Relaxed structures from a DFT study of these cases:
- a Ga vacancy near the interface of amorphous Al2O3 on amorphous InGa3Zn2O8
- a Ga vacancy with added 2 H near the interface of amorphous Al2O3 on amorphous InGa3Zn2O8

They can include metastable forms and reference structures, such as a clean host or a free molecule. Learned potentials proposed many of the starting structures, and made any amorphous part.

A periodic cell (Al52Ga29H2In10O158Zn20, charge -1), relaxed in r2SCAN:
271
Lattice="11 0 0 0 11 0 0 0 25.3497" pbc="T T T"
Ga 8.36 3.888 0.234
O 7.849 9.356 0.238
O 0.281 9.89 0.277
In 2.511 3.885 0.427
Zn 7.536 0.315 0.7
Zn 3.607 0.658 0.677
O 5.613 7.179 0.781
Ga 9.575 9.073 0.926
Ga 5.533 5.221 0.984
Ga 3.413 7.322 1.033
O 5.767 3.178 1.213
O 8.927 5.445 1.186
O 3.672 5.451 1.169
O 1.492 7.709 1.213
In 10.962 6.168 1.255
O 8.977 2.806 1.618
O 2.985 2.274 1.678
Zn 10.924 2.857 1.691
O 3.292 10.082 1.73
O 0.352 0.971 1.754
Zn 1.436 9.7 1.895
O 8.972 10.536 2.131
O 6.259 0.341 2.18
O 0.768 4.453 2.345
O 9.848 7.778 2.329
Ga 6.021 2.085 2.629
O 5.978 5.483 2.834
Zn 8.288 6.377 2.805
O 3.897 7.796 2.817
Ga 10.274 0.363 3.148
O 7.241 7.966 3.15
Zn 8.694 3.647 3.292
Ga 5.596 7.264 3.357
Ga 2.811 1.999 3.46
Ga 3.834 9.829 3.462
In 7.27 9.991 3.459
O 0.37 9.816 3.593
O 7.265 2.433 3.947
O 4.635 2.519 3.887
O 0.944 6.703 3.904
Zn 4.754 4.555 3.951
Ga 10.703 8.058 3.952
O 2.854 0.326 4.122
Ga 1.264 4.79 4.101
O 9.986 1.839 4.265
O 8.704 5.203 4.339
Zn 2.778 7.128 4.414
O 5.407 9.751 4.4
O 1.743 2.927 4.585
O 3.091 5.193 4.721
O 8.638 10.665 4.916
O 2.953 8.92 5.084
Zn 1.588 10.351 5.128
Ga 8.284 1.499 5.217
O 5.127 7.206 5.196
Ga 5.456 2.414 5.599
O 9.971 7.964 5.604
O 5.889 4.225 5.663
Zn 10.721 2.837 5.843
O 0.501 4.658 5.842
Ga 4.644 8.859 6.01
O 6.636 1.121 6.143
In 7.81 4.931 6.26
Zn 4.801 5.833 6.449
O 8.758 2.821 6.508
In 2.401 3.84 6.606
Zn 10.695 6.298 6.553
O 0.486 10.308 6.646
In 9.092 9.535 6.666
O 4.018 2.423 6.773
O 4.565 10.428 7.048
O 7.052 9.106 7.15
O 1.323 7.098 7.28
O 0.931 2.364 7.401
O 9.189 5.703 7.526
Ga 6.352 10.787 7.464
O 6.312 5.975 7.685
Ga 0.823 8.759 7.695
Zn 1.531 0.517 7.79
O 3.61 5.114 7.784
O 4.241 8.025 7.857
O 8.726 0.166 8.074
Ga 4.437 1.892 8.483
In 8.025 2.181 8.488
O 10.112 8.835 8.457
Zn 2.773 6.76 8.56
O 6.121 1.165 8.74
Ga 3.886 9.77 8.744
In 6.263 7.808 8.763
O 2.017 9.554 8.8
O 3.166 0.702 8.95
Ga 5.49 4.777 8.991
O 7.164 3.974 9.1
Ga 0.337 2.652 9.189
Zn 8.881 5.072 9.325
O 9.627 3.144 9.528
O 0.209 0.784 9.647
O 5.572 9.692 9.635
O 4.499 3.28 9.682
O 1.605 3.855 9.673
Ga 9.557 10.853 9.762
Ga 9.647 7.848 9.941
O 7.883 7.33 9.992
O 5.102 6.23 10.116
O 10.25 6.18 10.343
Zn 1.841 10.941 10.388
H 4.187 6.244 10.454
O 2.173 6.99 10.451
O 8.21 0.936 10.566
Zn 6.291 0.248 10.653
Ga 3.018 3.241 10.797
O 9.907 9.444 10.99
In 1.014 5.35 11.185
O 3.06 9.758 11.274
O 2.333 1.652 11.455
In 9.085 2.552 11.687
H 5.677 7.257 11.706
Zn 8.021 6.398 11.77
O 3.022 4.627 11.933
Ga 2.434 8.159 11.889
O 5.203 1.142 12.003
O 0.021 3.401 11.964
O 8.365 4.568 12.092
Zn 3.6 0.203 12.483
O 6.201 6.978 12.467
Ga 1.005 1.62 12.794
O 10.205 1.075 12.921
Ga 10.017 9.124 12.864
Zn 4.436 5.39 12.991
O 8.616 7.9 12.993
O 0.758 8.308 12.976
O 3.585 7.37 13.059
Ga 5.951 2.219 13.272
O 0.522 5.638 13.257
O 7.809 2.308 13.443
O 5.899 4.053 13.432
O 1.896 0.09 13.471
Ga 6.885 8.345 13.611
Al 0.023 4.032 13.66
Al 7.813 4.175 13.733
O 6.616 10.123 13.671
O 1.222 2.837 14.123
Al 0.741 7.033 14.251
O 9.818 9.99 14.494
O 9.528 3.965 14.586
Ga 9.58 0.88 14.7
O 7.564 5.675 14.741
Al 3.745 7.541 14.852
O 5.482 1.521 14.986
O 4.26 5.756 15.032
O 5.859 7.67 15.073
O 3.403 9.366 15.056
Al 2.023 10.51 15.104
Al 6.473 0.007 15.163
O 2.107 6.783 15.273
O 10.402 7.276 15.352
O 3.219 3.45 15.641
Al 5.936 5.814 15.582
Al 8.825 6.517 15.731
O 8.069 0.474 15.825
Al 2.641 5.13 15.845
Al 1.566 2.566 15.867
O 2.347 0.961 16.039
O 10.585 1.869 16.002
Al 10.059 8.967 16.004
Al 4.766 2.789 16.11
O 8.339 8.247 16.076
O 0.774 9.659 16.064
O 0.831 4.292 16.181
Al 9.92 3.59 16.393
O 5.905 4.147 16.404
O 5.814 9.914 16.396
Al 6.652 8.292 16.678
Al 4.152 9.463 16.671
O 9.056 5.199 16.92
O 8.184 2.892 16.98
O 4.123 7.744 16.967
O 6.757 6.413 17.145
Al 7.394 4.429 17.342
Al 8.07 1.23 17.45
O 4.451 1.97 17.624
O 2.723 5.368 17.605
O 3.033 10.242 17.68
O 1.653 2.538 17.831
Al 1.288 9.655 17.78
Al 2.816 1.071 17.907
Al 2.99 7.03 18.127
O 10.276 9.117 18.078
O 10.393 3.479 18.242
Al 1.258 4.381 18.178
O 6.652 0.632 18.318
O 1.517 7.993 18.254
O 6.922 8.599 18.41
O 9.451 0.799 18.475
Al 0.027 1.813 18.524
O 0.991 0.202 18.608
O 0.207 5.77 18.575
Al 9.56 5.08 18.942
Al 7.336 6.882 18.881
Al 10.852 7.463 18.941
O 7.592 4.817 19.065
O 9.08 6.902 19.071
Al 5.264 1.598 19.182
Al 9.552 10.238 19.336
Al 6.49 10.108 19.366
O 3.541 0.983 19.66
O 4.859 9.387 19.705
O 3.573 6.85 19.773
O 1.953 4.277 20.018
O 6.064 2.962 20.115
O 6.074 6.496 20.08
O 8.056 10.039 20.233
O 0.547 1.893 20.266
Al 1.064 0.157 20.485
Al 6.254 4.751 20.5
O 5.856 0.514 20.621
O 2.219 9.771 20.604
O 9.861 4.737 20.675
O 0.276 7.531 20.67
Al 5.005 7.856 20.669
Al 3.887 10.523 20.669
Al 3.019 5.508 20.76
O 10.526 10.314 20.779
Al 1.39 3.071 21.197
O 4.455 4.639 21.373
Al 6.659 1.886 21.468
Al 0.131 5.854 21.51
Al 1.83 8.159 21.528
O 6.331 8.565 21.707
O 1.89 6.254 21.899
O 3.678 8.194 21.915
Al 7.697 9.559 21.906
O 8.339 2.356 21.99
O 7.274 4.899 22.033
O 2.763 2.467 22.231
Al 8.971 4.24 22.152
O 1.096 0.389 22.291
O 0.489 3.982 22.387
O 4.019 10.956 22.482
Al 4.203 3.424 22.646
Al 10.718 10.165 22.596
O 9.189 9.051 22.737
O 5.705 2.497 22.84
O 9.878 6.048 22.767
O 7.202 0.073 22.89
Al 2.571 0.844 23.037
O 0.908 8.816 23.046
Al 8.514 1.338 23.462
Al 6.65 5.76 23.46
O 5.075 6.38 23.496
Al 4.281 7.9 23.511
Al 5.468 10.787 23.533
Al 9.318 7.469 23.561
O 10.025 0.473 23.886
O 9.323 3.802 23.956
Al 0.091 3.974 24.065
O 7.655 7.096 24.074
O 5.428 9.141 24.2
O 4.088 3.489 24.416
O 2.163 0.568 24.699
O 2.949 7.997 24.666
Al 5.752 2.611 24.761
O 6.685 4.566 24.842
Al 1.125 8.374 24.79
O 5.18 0.872 24.899
O 7.585 1.923 24.87
O 0.968 5.167 25.01
O 10.333 7.693 25.004
O 0.555 2.6 25.086
Al 6.635 8.178 25.09
Al 0.445 0.75 25.224

A periodic cell (Al52Ga29H2In10O158Zn20, charge -1), relaxed in r2SCAN:
271
Lattice="11 0 0 0 11 0 0 0 25.3497" pbc="T T T"
Ga 8.362 3.889 0.228
O 7.855 9.355 0.232
O 0.277 9.887 0.273
In 2.506 3.886 0.433
Zn 7.557 0.315 0.708
Zn 3.599 0.669 0.682
O 5.615 7.181 0.773
Ga 9.577 9.067 0.931
Ga 5.533 5.22 0.975
Ga 3.409 7.324 1.021
O 5.768 3.177 1.212
O 8.931 5.447 1.174
O 3.673 5.455 1.161
O 1.492 7.708 1.203
In 10.967 6.163 1.258
O 8.986 2.806 1.606
O 2.984 2.281 1.686
Zn 10.933 2.849 1.703
O 3.289 10.089 1.725
O 0.352 0.963 1.753
Zn 1.435 9.704 1.892
O 8.979 10.533 2.129
O 6.273 0.339 2.179
O 0.779 4.449 2.348
O 9.862 7.772 2.337
Ga 6.035 2.082 2.626
O 5.992 5.489 2.816
Zn 8.294 6.386 2.793
O 3.901 7.804 2.795
O 7.25 7.98 3.13
Ga 10.281 0.353 3.158
Zn 8.707 3.658 3.277
Ga 5.603 7.276 3.319
Ga 2.825 2.004 3.471
Ga 3.834 9.839 3.454
In 7.284 10.001 3.477
O 0.378 9.808 3.593
O 7.293 2.433 3.93
O 4.653 2.514 3.889
Zn 4.787 4.553 3.946
O 0.976 6.7 3.895
Ga 10.725 8.044 3.962
O 2.849 0.329 4.123
Ga 1.288 4.793 4.104
O 10.021 1.851 4.255
O 8.732 5.216 4.317
Zn 2.813 7.124 4.402
O 5.411 9.763 4.387
O 1.759 2.934 4.595
O 3.123 5.187 4.727
O 8.686 10.675 4.906
O 2.955 8.923 5.067
Zn 1.588 10.343 5.131
Ga 8.321 1.514 5.205
O 5.12 7.221 5.155
Ga 5.49 2.426 5.598
O 5.931 4.232 5.635
O 10.029 7.965 5.628
Zn 10.769 2.85 5.84
O 0.551 4.677 5.86
Ga 4.64 8.869 5.991
O 6.675 1.129 6.126
In 7.854 4.963 6.243
Zn 4.843 5.849 6.416
O 8.801 2.837 6.491
In 2.45 3.879 6.618
Zn 10.778 6.316 6.612
In 9.171 9.566 6.681
O 0.512 10.283 6.669
O 4.062 2.461 6.783
O 4.586 10.46 7.006
O 7.121 9.146 7.144
O 0.98 2.384 7.413
O 1.412 7.069 7.38
Ga 6.367 10.802 7.449
O 9.246 5.7 7.517
O 6.381 6.009 7.603
Ga 0.88 8.732 7.747
Zn 1.557 0.526 7.782
O 3.704 5.128 7.806
O 4.274 8.06 7.818
O 8.814 0.199 8.087
Ga 4.485 1.953 8.501
In 8.072 2.204 8.464
O 10.156 8.817 8.482
O 6.166 1.202 8.714
Zn 2.916 6.761 8.706
In 6.31 7.831 8.722
Ga 3.925 9.806 8.701
O 2.063 9.615 8.794
O 3.218 0.749 8.939
Ga 5.524 4.83 8.946
O 7.192 4.002 9.061
Ga 0.384 2.686 9.194
Zn 8.897 5.096 9.31
O 9.666 3.165 9.52
O 5.614 9.74 9.571
O 0.252 0.821 9.677
O 4.561 3.324 9.719
O 1.655 3.889 9.698
Ga 9.6 10.877 9.783
O 5.1 6.362 9.943
O 7.889 7.301 9.986
Ga 9.649 7.829 9.955
Zn 1.923 0.045 10.374
O 10.245 6.161 10.354
O 2.038 7.089 10.483
Zn 6.332 0.263 10.607
O 8.24 0.963 10.571
Ga 3.076 3.309 10.828
H 5.361 6.507 10.89
O 9.872 9.439 10.996
In 1.016 5.375 11.192
O 3.074 9.813 11.271
O 2.409 1.707 11.493
In 9.142 2.576 11.659
Zn 7.81 6.346 11.745
Ga 2.273 8.293 11.848
O 5.292 1.102 12.021
O 0.044 3.462 11.962
O 3.099 4.683 11.984
O 8.299 4.521 12.101
O 5.948 6.863 12.429
Zn 3.66 0.217 12.508
H 4.436 7.503 12.619
Ga 1.051 1.604 12.8
O 10.261 1.079 12.851
O 8.499 7.854 12.948
Ga 9.896 9.099 12.854
Zn 4.637 5.188 12.987
O 0.705 8.339 12.992
O 3.565 7.641 13.084
Ga 6.082 2.066 13.341
O 0.559 5.658 13.27
O 1.951 0.086 13.481
O 6.001 3.888 13.518
Ga 6.736 8.228 13.52
O 7.956 2.199 13.56
Al 0.06 4.051 13.667
O 6.527 10.026 13.711
Al 7.859 4.143 13.778
O 1.242 2.837 14.113
Al 0.718 7.056 14.26
O 9.735 10.017 14.442
Ga 9.457 0.953 14.6
O 9.552 4.025 14.579
O 7.536 5.65 14.765
O 5.487 1.446 15.029
O 4.249 5.735 14.955
Al 3.759 7.552 14.96
O 5.803 7.645 15.099
O 3.381 9.369 15.131
Al 2.006 10.509 15.121
O 2.114 6.787 15.238
Al 6.446 10.907 15.21
O 10.366 7.299 15.33
O 3.214 3.429 15.639
Al 5.908 5.793 15.6
Al 8.806 6.512 15.73
O 8.039 0.411 15.847
Al 2.624 5.107 15.81
O 10.527 1.883 15.927
Al 1.542 2.555 15.862
Al 9.997 9.005 15.955
O 0.715 9.675 16.05
O 2.313 0.954 16.06
Al 4.754 2.754 16.117
O 8.315 8.236 16.092
O 0.822 4.29 16.158
Al 9.901 3.584 16.382
O 5.864 4.137 16.431
O 5.78 9.867 16.468
Al 6.638 8.264 16.701
Al 4.114 9.453 16.75
O 8.156 2.883 16.946
O 9.037 5.195 16.922
O 4.075 7.713 16.967
O 6.727 6.399 17.159
Al 7.373 4.418 17.345
Al 8.049 1.219 17.439
O 4.419 1.946 17.633
O 2.702 5.357 17.575
O 2.97 10.232 17.715
O 1.618 2.537 17.83
Al 1.214 9.654 17.78
Al 2.776 1.063 17.924
Al 2.938 7.008 18.131
O 10.259 9.127 18.101
O 10.367 3.475 18.23
Al 1.245 4.377 18.171
O 1.48 7.986 18.234
O 6.634 0.629 18.326
O 6.91 8.572 18.436
O 9.428 0.816 18.48
O 0.953 0.208 18.62
Al -0.001 1.82 18.553
O 0.193 5.763 18.57
Al 9.547 5.07 18.943
Al 7.321 6.86 18.899
Al 10.826 7.458 18.943
O 7.577 4.8 19.068
O 9.064 6.886 19.079
Al 5.239 1.585 19.189
Al 9.539 10.256 19.346
Al 6.473 10.095 19.371
O 3.506 0.981 19.675
O 4.828 9.38 19.678
O 3.548 6.839 19.763
O 1.946 4.275 20.012
O 6.047 2.943 20.122
O 6.048 6.474 20.084
O 8.042 10.055 20.234
O 0.531 1.898 20.282
Al 1.052 0.157 20.496
Al 6.232 4.731 20.508
O 5.821 0.494 20.623
O 2.198 9.765 20.608
O 9.854 4.724 20.674
O 0.264 7.521 20.669
Al 4.988 7.851 20.652
Al 3.87 10.513 20.672
Al 3.008 5.503 20.767
O 10.509 10.324 20.791
Al 1.389 3.073 21.202
O 4.441 4.628 21.376
Al 6.645 1.86 21.473
Al 0.121 5.845 21.516
Al 1.815 8.156 21.529
O 6.32 8.572 21.672
O 1.881 6.254 21.902
O 3.671 8.19 21.903
Al 7.686 9.561 21.902
O 8.326 2.35 21.983
O 7.262 4.891 22.031
Al 8.955 4.229 22.147
O 2.756 2.464 22.237
O 1.087 0.387 22.299
O 0.495 3.992 22.388
O 4.004 10.947 22.486
Al 10.705 10.166 22.604
Al 4.196 3.417 22.653
O 9.175 9.05 22.737
O 5.696 2.487 22.841
O 9.863 6.044 22.765
O 7.187 0.082 22.876
Al 2.562 0.841 23.043
O 0.894 8.812 23.044
Al 8.509 1.343 23.461
Al 6.643 5.759 23.457
O 5.068 6.378 23.485
Al 4.278 7.9 23.501
Al 5.456 10.791 23.535
Al 9.312 7.468 23.561
O 10.015 0.473 23.889
O 9.32 3.787 23.945
Al 0.088 3.97 24.065
O 7.646 7.098 24.065
O 5.434 9.138 24.183
O 4.085 3.488 24.421
O 2.157 0.568 24.704
O 2.947 8.002 24.655
Al 5.748 2.605 24.765
O 6.684 4.566 24.837
Al 1.119 8.373 24.787
O 5.169 0.87 24.901
O 7.578 1.919 24.87
O 0.964 5.165 25.009
O 10.328 7.689 25.004
O 0.553 2.598 25.087
Al 6.637 8.183 25.087
Al 0.44 0.748 25.228

A periodic cell (Al52Ga29H2In10O158Zn20, charge -1), relaxed in r2SCAN:
271
Lattice="11 0 0 0 11 0 0 0 25.3497" pbc="T T T"
Ga 8.356 3.889 0.228
O 7.858 9.359 0.231
O 0.28 9.891 0.279
In 2.505 3.886 0.43
Zn 7.555 0.316 0.707
Zn 3.601 0.659 0.678
O 5.611 7.18 0.757
Ga 9.578 9.072 0.931
Ga 5.533 5.223 0.969
Ga 3.42 7.325 1.018
O 5.772 3.175 1.205
O 8.932 5.448 1.165
O 3.674 5.454 1.157
O 1.498 7.709 1.202
In 10.967 6.171 1.253
O 8.965 2.805 1.613
O 2.981 2.273 1.673
Zn 10.912 2.852 1.691
O 3.289 10.081 1.723
O 0.347 0.97 1.755
Zn 1.435 9.691 1.901
O 8.973 10.534 2.137
O 6.264 0.326 2.175
O 0.769 4.446 2.326
O 9.853 7.776 2.332
Ga 6.024 2.071 2.613
O 5.993 5.487 2.81
Zn 8.287 6.38 2.78
O 3.909 7.799 2.795
O 7.245 7.972 3.134
Ga 10.281 0.354 3.157
Zn 8.68 3.642 3.288
Ga 5.602 7.265 3.344
Ga 2.813 1.992 3.456
Ga 3.834 9.828 3.453
In 7.277 9.992 3.478
O 0.37 9.809 3.597
O 7.268 2.409 3.941
O 4.64 2.51 3.864
Zn 4.769 4.549 3.924
O 0.953 6.7 3.88
Ga 10.705 8.046 3.965
O 2.844 0.318 4.115
Ga 1.262 4.79 4.079
O 9.994 1.838 4.267
O 8.712 5.21 4.311
Zn 2.796 7.112 4.383
O 5.406 9.746 4.399
O 1.736 2.919 4.572
O 3.094 5.176 4.668
O 8.662 10.652 4.93
O 2.945 8.907 5.054
Zn 1.589 10.338 5.136
Ga 8.304 1.491 5.218
O 5.114 7.196 5.171
Ga 5.49 2.416 5.564
O 5.914 4.225 5.618
O 10.008 7.954 5.629
Zn 10.72 2.859 5.846
O 0.514 4.667 5.825
Ga 4.618 8.848 5.996
O 6.656 1.113 6.131
In 7.828 4.975 6.23
Zn 4.829 5.817 6.432
O 8.762 2.833 6.5
In 2.428 3.843 6.549
Zn 10.776 6.309 6.61
O 4.034 2.405 6.717
In 9.129 9.535 6.701
O 0.532 10.257 6.683
O 4.546 10.455 7.011
O 7.085 9.124 7.198
O 0.946 2.38 7.411
O 1.402 7.032 7.418
Ga 6.333 10.776 7.436
O 9.236 5.685 7.514
O 6.37 5.981 7.626
O 3.632 5.075 7.735
Zn 1.522 0.516 7.797
O 4.226 8.058 7.795
Ga 0.888 8.702 7.758
O 8.831 0.205 8.101
Ga 4.455 1.904 8.427
O 10.148 8.786 8.449
In 8.03 2.194 8.472
O 6.136 1.167 8.709
Zn 2.961 6.691 8.744
Ga 3.882 9.797 8.701
In 6.171 7.779 8.797
O 3.16 0.752 8.948
O 2.035 9.58 8.85
Ga 5.499 4.848 9.013
O 7.153 3.979 9.128
Ga 0.346 2.672 9.176
Zn 8.822 5.072 9.274
O 9.639 3.166 9.525
O 4.512 3.276 9.643
O 5.527 9.726 9.62
O 0.247 0.828 9.715
O 1.584 3.904 9.73
Ga 9.575 10.922 9.813
Ga 9.552 7.906 9.924
O 4.91 6.303 9.969
O 7.795 7.431 10.036
O 10.039 6.209 10.421
Zn 1.888 10.965 10.413
O 1.98 7.002 10.509
Zn 6.274 0.266 10.617
O 8.196 0.983 10.581
Ga 3.034 3.232 10.722
H 3.675 5.428 11.048
O 9.871 9.474 10.995
In 0.807 5.388 11.143
O 3.042 9.76 11.336
O 2.388 1.72 11.51
H 5.665 7.073 11.567
In 9.1 2.586 11.678
O 3.337 4.782 11.728
Zn 8.058 6.368 11.733
Ga 2.404 8.148 11.914
O 5.242 1.134 12.028
O 0.01 3.492 11.974
O 8.322 4.532 12.125
O 6.141 6.885 12.405
Zn 3.651 0.176 12.523
Ga 1.034 1.604 12.816
O 10.235 1.112 12.872
Ga 9.973 9.113 12.86
O 8.558 7.886 12.976
O 0.719 8.325 13.003
Zn 4.666 5.493 13.056
O 3.553 7.378 13.1
Ga 6.014 2.163 13.318
O 0.628 5.643 13.266
O 1.923 0.098 13.487
O 7.891 2.252 13.544
O 5.951 3.989 13.499
Ga 6.818 8.305 13.561
Al 0.059 4.06 13.69
O 6.559 10.087 13.685
Al 7.834 4.162 13.786
O 1.264 2.859 14.102
Al 0.755 7.052 14.267
O 9.767 10.027 14.456
Ga 9.483 0.943 14.63
O 9.55 4.032 14.592
O 7.543 5.666 14.774
Al 3.728 7.543 14.884
O 5.479 1.493 15.015
O 4.26 5.746 15.044
O 5.848 7.654 15.065
O 3.386 9.366 15.085
Al 2.008 10.509 15.119
Al 6.45 10.965 15.187
O 2.099 6.787 15.32
O 10.381 7.287 15.326
Al 5.923 5.811 15.638
O 3.216 3.444 15.651
Al 8.819 6.517 15.738
O 8.045 0.442 15.838
O 10.552 1.892 15.931
Al 1.555 2.564 15.863
Al 2.632 5.121 15.856
Al 10.024 8.994 15.958
O 2.322 0.961 16.05
Al 4.759 2.778 16.127
O 8.331 8.247 16.086
O 0.736 9.667 16.057
O 0.826 4.293 16.163
Al 9.917 3.595 16.392
O 5.887 4.144 16.45
O 5.791 9.89 16.425
Al 6.647 8.288 16.69
Al 4.129 9.453 16.704
O 9.046 5.201 16.932
O 8.179 2.885 16.959
O 4.115 7.728 16.972
O 6.745 6.423 17.168
Al 8.059 1.223 17.446
Al 7.394 4.413 17.36
O 4.428 1.955 17.633
O 2.716 5.355 17.615
O 2.994 10.234 17.687
O 1.631 2.54 17.831
Al 1.241 9.652 17.783
Al 2.789 1.063 17.918
Al 2.97 7.022 18.13
O 10.276 9.124 18.1
O 10.382 3.479 18.239
Al 1.253 4.378 18.194
O 1.503 7.989 18.247
O 6.641 0.634 18.322
O 6.924 8.6 18.423
O 9.444 0.809 18.474
Al 0.014 1.82 18.549
O 0.976 0.209 18.614
O 0.199 5.768 18.574
Al 7.332 6.886 18.898
Al 10.844 7.463 18.948
Al 9.554 5.081 18.951
O 7.591 4.806 19.076
O 9.074 6.9 19.084
Al 5.246 1.591 19.189
Al 9.547 10.249 19.343
Al 6.481 10.107 19.375
O 3.518 0.977 19.669
O 4.843 9.385 19.688
O 3.563 6.847 19.771
O 1.947 4.277 20.023
O 6.056 2.953 20.116
O 6.063 6.487 20.081
O 8.052 10.058 20.236
O 0.539 1.897 20.279
Al 1.061 0.158 20.492
Al 6.244 4.742 20.504
O 5.837 0.505 20.622
O 2.206 9.766 20.603
O 9.863 4.731 20.678
O 0.274 7.523 20.674
Al 4.997 7.856 20.659
Al 3.875 10.512 20.672
Al 3.016 5.508 20.765
O 10.52 10.323 20.787
Al 1.39 3.071 21.207
O 4.45 4.632 21.37
Al 6.654 1.873 21.469
Al 0.131 5.847 21.521
Al 1.824 8.159 21.531
O 6.33 8.574 21.679
O 1.892 6.256 21.905
O 3.677 8.202 21.907
Al 7.695 9.564 21.904
O 8.334 2.354 21.983
O 7.27 4.896 22.03
Al 8.963 4.234 22.15
O 2.762 2.467 22.236
O 1.095 0.39 22.294
O 0.495 3.99 22.391
O 4.012 10.952 22.482
Al 4.201 3.423 22.649
Al 10.713 10.169 22.602
O 9.185 9.052 22.735
O 5.702 2.492 22.838
O 9.872 6.046 22.77
O 7.196 0.082 22.88
Al 2.569 0.844 23.042
O 0.903 8.818 23.045
Al 8.514 1.344 23.461
Al 6.648 5.764 23.454
O 5.072 6.38 23.471
Al 4.283 7.903 23.502
Al 5.464 10.793 23.531
Al 9.318 7.471 23.561
O 10.021 0.474 23.886
O 9.319 3.79 23.948
Al 0.087 3.974 24.067
O 7.651 7.102 24.064
O 5.437 9.142 24.183
O 4.087 3.491 24.417
O 2.158 0.567 24.701
O 2.951 8.003 24.655
Al 5.749 2.607 24.76
O 6.684 4.569 24.833
Al 1.125 8.377 24.788
O 5.17 0.872 24.896
O 7.581 1.919 24.867
O 0.967 5.168 25.004
O 10.334 7.695 25.002
O 0.549 2.599 25.086
Al 6.641 8.186 25.084
Al 0.443 0.749 25.229
